Relaxed structures: Fm-3m SnTe(100) on P42/mnm TiO2(100)

2 cells of SnTe(100) on 3 of TiO2(100), with [011] along [010]; the film is strained by +2.4% and −1.0% in the plane and +0.1% along its normal. The learned potential PET-MAD placed the film on the substrate, for up to three pairs of terminations. DFT then relaxed up to 6 Å on each side of the interface, with the rest of the substrate held and the rest of the film rigid, and the same atoms of each slab alone.

The interface (48 O, 14 Sn, 14 Te and 24 Ti atoms), relaxed in r2SCAN+rVV10:
100
Lattice="0 4.5875 0 -8.8722 0 0 0 0 53.76" pbc="T T F"
O -5.917 1.715 7.206
O -2.959 1.715 7.206
O -0.002 1.715 7.206
Ti -7.397 2.211 8.181
Ti -4.44 2.211 8.181
Ti -1.482 2.211 8.181
O -8.87 3.413 8.962
O -5.912 3.413 8.962
O -2.955 3.413 8.962
O -7.392 1.005 9.549
O -4.435 1.005 9.549
O -1.478 1.005 9.549
Ti -5.925 4.555 10.422
Ti -2.967 4.555 10.422
Ti -0.01 4.555 10.422
O -7.394 3.74 11.317
O -4.437 3.74 11.317
O -1.479 3.74 11.317
O -5.914 1.45 11.831
O -2.957 1.45 11.831
O 0.001 1.45 11.831
Ti -7.394 2.294 12.736
Ti -4.436 2.294 12.736
Ti -1.479 2.294 12.736
O -5.915 3.192 13.634
O -2.957 3.192 13.634
O 0 3.192 13.634
O -7.394 0.898 14.132
O -4.436 0.898 14.132
O -1.479 0.898 14.132
Ti -5.915 0 15.03
Ti -2.957 0 15.03
Ti 0 0 15.03
O -7.394 3.689 15.928
O -4.436 3.689 15.928
O -1.479 3.689 15.928
O -5.915 1.396 16.425
O -2.957 1.396 16.425
O 0 1.396 16.425
Ti -7.394 2.294 17.323
Ti -4.436 2.294 17.323
Ti -1.479 2.294 17.323
O -5.915 3.192 18.221
O -2.957 3.192 18.221
O 0 3.192 18.221
O -7.394 0.898 18.719
O -4.436 0.898 18.719
O -1.479 0.898 18.719
Ti -5.915 0 19.617
Ti -2.957 0 19.617
Ti 0 0 19.617
O -7.396 3.722 20.527
O -4.434 3.722 20.527
O -1.479 3.729 20.531
O -5.915 1.417 21.055
O -2.952 1.433 21.054
O -0.005 1.433 21.054
Ti -7.401 2.281 21.902
Ti -4.425 2.282 21.902
Ti -1.477 2.286 21.954
O -5.915 3.308 22.769
O -2.955 3.317 22.824
O -0.003 3.317 22.825
O -7.409 1.116 23.402
O -4.423 1.117 23.402
O -1.479 1.105 23.417
Ti -5.915 4.531 24.103
Ti -8.845 4.542 24.183
Ti -2.986 4.542 24.181
O -7.362 3.953 25.116
O -4.468 3.952 25.114
O -1.48 4.032 25.241
Te -8.171 1.658 27.556
Te -3.683 1.659 27.556
Sn -1.489 3.778 27.596
Sn -5.926 3.73 27.683
Sn -8.172 1.546 30.615
Sn -3.685 1.546 30.614
Te -5.929 3.922 30.697
Te -1.493 3.924 30.766
Te -8.147 1.599 33.882
Te -3.711 1.599 33.882
Sn -5.929 3.893 33.882
Sn -1.492 3.893 33.882
Sn -8.147 1.599 37.053
Sn -3.711 1.599 37.053
Te -5.929 3.893 37.053
Te -1.492 3.893 37.053
Te -8.147 1.599 40.225
Te -3.711 1.599 40.225
Sn -5.929 3.893 40.225
Sn -1.492 3.893 40.225
Sn -8.151 1.599 43.513
Sn -3.715 1.599 43.513
Te -5.941 3.81 43.454
Te -1.505 3.81 43.454
Sn -5.944 4.032 46.438
Sn -1.508 4.032 46.438
Te -8.165 1.517 46.536
Te -3.729 1.517 46.536

The strained slab of Fm-3m SnTe(100) alone (14 Sn and 14 Te atoms), relaxed in r2SCAN+rVV10:
28
Lattice="0 4.5875 0 -8.8722 0 0 0 0 32" pbc="T T F"
Te -8.157 1.512 6.529
Te -3.719 1.512 6.529
Sn -5.937 4.015 6.647
Sn -1.502 4.014 6.648
Sn -8.155 1.6 9.534
Sn -3.719 1.6 9.533
Te -5.935 3.806 9.608
Te -1.499 3.806 9.608
Te -8.15 1.579 12.827
Te -3.713 1.579 12.827
Sn -5.932 3.873 12.827
Sn -1.495 3.873 12.827
Sn -8.15 1.579 15.999
Sn -3.713 1.579 15.999
Te -5.932 3.873 15.999
Te -1.495 3.873 15.999
Te -8.15 1.579 19.17
Te -3.713 1.579 19.17
Sn -5.932 3.873 19.17
Sn -1.495 3.873 19.17
Te -5.944 3.79 22.4
Te -1.508 3.79 22.4
Sn -8.154 1.579 22.458
Sn -3.718 1.579 22.458
Sn -5.947 4.012 25.384
Sn -1.511 4.012 25.384
Te -8.168 1.496 25.482
Te -3.732 1.496 25.482
